Relaxed structures: Ba3Au4

In Ba3Au4, one Au atom in 16 (site 1 of 3) was replaced by Cu or Pt. All runs used one cell of 28 atoms, in which the atoms and the lattice relaxed.

Ba3Au4 (R-3), relaxed in HSE06:
{"group": "R-3", "cell": {"a": 15.138, "c": 6.64}, "sites": [["Au", "3a", 0, 0, 0], ["Au", "3b", 0, 0, 0.5], ["Au", "18f", 0.0521, 0.607, 0.3929], ["Ba", "18f", 0.0443, 0.8372, 0.2393]]}

Ba3Au4 (R-3), relaxed in HISS:
{"group": "R-3", "cell": {"a": 15.16, "c": 6.636}, "sites": [["Au", "3a", 0, 0, 0], ["Au", "3b", 0, 0, 0.5], ["Au", "18f", 0.0513, 0.6065, 0.3937], ["Ba", "18f", 0.0449, 0.8376, 0.2395]]}

Cu substituting for Au (site 1 of 3) in Ba3Au4 (R-3), 1 in 16, relaxed in r2SCAN:
{"group": "R-3", "cell": {"a": 15.104, "c": 13.015}, "sites": [["Au", "3b", 0, 0, 0.5], ["Au", "6c", 0, 0, 0.2073], ["Au", "18f", 0.047, 0.604, 0.8051], ["Au", "18f", 0.057, 0.7812, 0.6346], ["Ba", "18f", 0.0434, 0.8426, 0.3738], ["Ba", "18f", 0.0461, 0.831, 0.8859], ["Cu", "3a", 0, 0, 0]]}

Cu substituting for Au (site 1 of 3) in Ba3Au4 (R-3), 1 in 16, relaxed in PBEsol:
{"group": "R-3", "cell": {"a": 14.851, "c": 12.672}, "sites": [["Au", "3b", 0, 0, 0.5], ["Au", "6c", 0, 0, 0.2123], ["Au", "18f", 0.0442, 0.6042, 0.8037], ["Au", "18f", 0.0537, 0.609, 0.2996], ["Ba", "18f", 0.046, 0.8438, 0.374], ["Ba", "18f", 0.0493, 0.8342, 0.8853], ["Cu", "3a", 0, 0, 0]]}

Cu substituting for Au (site 1 of 3) in Ba3Au4 (R-3), 1 in 16, relaxed in HSE06:
{"group": "R-3", "cell": {"a": 15.212, "c": 13.127}, "sites": [["Au", "3b", 0, 0, 0.5], ["Au", "6c", 0, 0, 0.2108], ["Au", "18f", 0.0468, 0.6043, 0.8045], ["Au", "18f", 0.0565, 0.6094, 0.3007], ["Ba", "18f", 0.0433, 0.8424, 0.3745], ["Ba", "18f", 0.0456, 0.8313, 0.8852], ["Cu", "3a", 0, 0, 0]]}

Cu substituting for Au (site 1 of 3) in Ba3Au4 (R-3), 1 in 16, relaxed in HISS:
{"group": "R-3", "cell": {"a": 15.235, "c": 13.121}, "sites": [["Au", "3b", 0, 0, 0.5], ["Au", "6c", 0, 0, 0.2096], ["Au", "18f", 0.0454, 0.6034, 0.8044], ["Au", "18f", 0.056, 0.6089, 0.2999], ["Ba", "18f", 0.0438, 0.8431, 0.374], ["Ba", "18f", 0.0462, 0.8314, 0.8852], ["Cu", "3a", 0, 0, 0]]}

Pt substituting for Au (site 1 of 3) in Ba3Au4 (R-3), 1 in 16, relaxed in r2SCAN:
{"group": "R3", "cell": {"a": 14.992, "c": 13.174}, "sites": [["Au", "3a", 0, 0, 0.2752], ["Au", "3a", 0, 0, 0.5152], ["Au", "3a", 0, 0, 0.7489], ["Au", "9b", 0.0506, 0.6038, 0.8107], ["Au", "9b", 0.0533, 0.6095, 0.3046], ["Au", "9b", 0.112, 0.3832, 0.0282], ["Au", "9b", 0.1155, 0.387, 0.532], ["Ba", "9b", 0.0466, 0.8372, 0.3877], ["Ba", "9b", 0.0497, 0.8376, 0.8811], ["Ba", "9b", 0.166, 0.4547, 0.2893], ["Ba", "9b", 0.1859, 0.4777, 0.7818], ["Pt", "3a", 0, 0, 0.9682]]}

Pt substituting for Au (site 1 of 3) in Ba3Au4 (R-3), 1 in 16, relaxed in PBEsol:
{"group": "R3", "cell": {"a": 14.778, "c": 12.777}, "sites": [["Au", "3a", 0, 0, 0.2797], ["Au", "3a", 0, 0, 0.5145], ["Au", "3a", 0, 0, 0.7459], ["Au", "9b", 0.0489, 0.6046, 0.807], ["Au", "9b", 0.049, 0.6073, 0.3039], ["Au", "9b", 0.1077, 0.3798, 0.0303], ["Au", "9b", 0.1112, 0.3842, 0.5342], ["Ba", "9b", 0.0497, 0.838, 0.3876], ["Ba", "9b", 0.0523, 0.8393, 0.8804], ["Ba", "9b", 0.1683, 0.4535, 0.2888], ["Ba", "9b", 0.1872, 0.4774, 0.7832], ["Pt", "3a", 0, 0, 0.967]]}

Pt substituting for Au (site 1 of 3) in Ba3Au4 (R-3), 1 in 16, relaxed in HSE06:
{"group": "R3", "cell": {"a": 15.12, "c": 13.22}, "sites": [["Au", "3a", 0, 0, 0.2795], ["Au", "3a", 0, 0, 0.5164], ["Au", "3a", 0, 0, 0.7464], ["Au", "9b", 0.05, 0.6037, 0.8097], ["Au", "9b", 0.0521, 0.6101, 0.3033], ["Au", "9b", 0.1107, 0.3814, 0.0283], ["Au", "9b", 0.1165, 0.3867, 0.5328], ["Ba", "9b", 0.0464, 0.8368, 0.3879], ["Ba", "9b", 0.0501, 0.8383, 0.8802], ["Ba", "9b", 0.1653, 0.454, 0.2882], ["Ba", "9b", 0.1865, 0.041, 0.1145], ["Pt", "3a", 0, 0, 0.965]]}

Pt substituting for Au (site 1 of 3) in Ba3Au4 (R-3), 1 in 16, relaxed in HISS:
{"group": "R3", "cell": {"a": 15.153, "c": 13.193}, "sites": [["Au", "3a", 0, 0, 0.2828], ["Au", "3a", 0, 0, 0.517], ["Au", "3a", 0, 0, 0.7449], ["Au", "9b", 0.0496, 0.6037, 0.8089], ["Au", "9b", 0.0508, 0.6094, 0.3031], ["Au", "9b", 0.11, 0.3802, 0.0284], ["Au", "9b", 0.1163, 0.3862, 0.5337], ["Ba", "9b", 0.047, 0.8367, 0.3881], ["Ba", "9b", 0.0508, 0.8388, 0.8797], ["Ba", "9b", 0.1654, 0.4535, 0.288], ["Ba", "9b", 0.1857, 0.0411, 0.1149], ["Pt", "3a", 0, 0, 0.963]]}
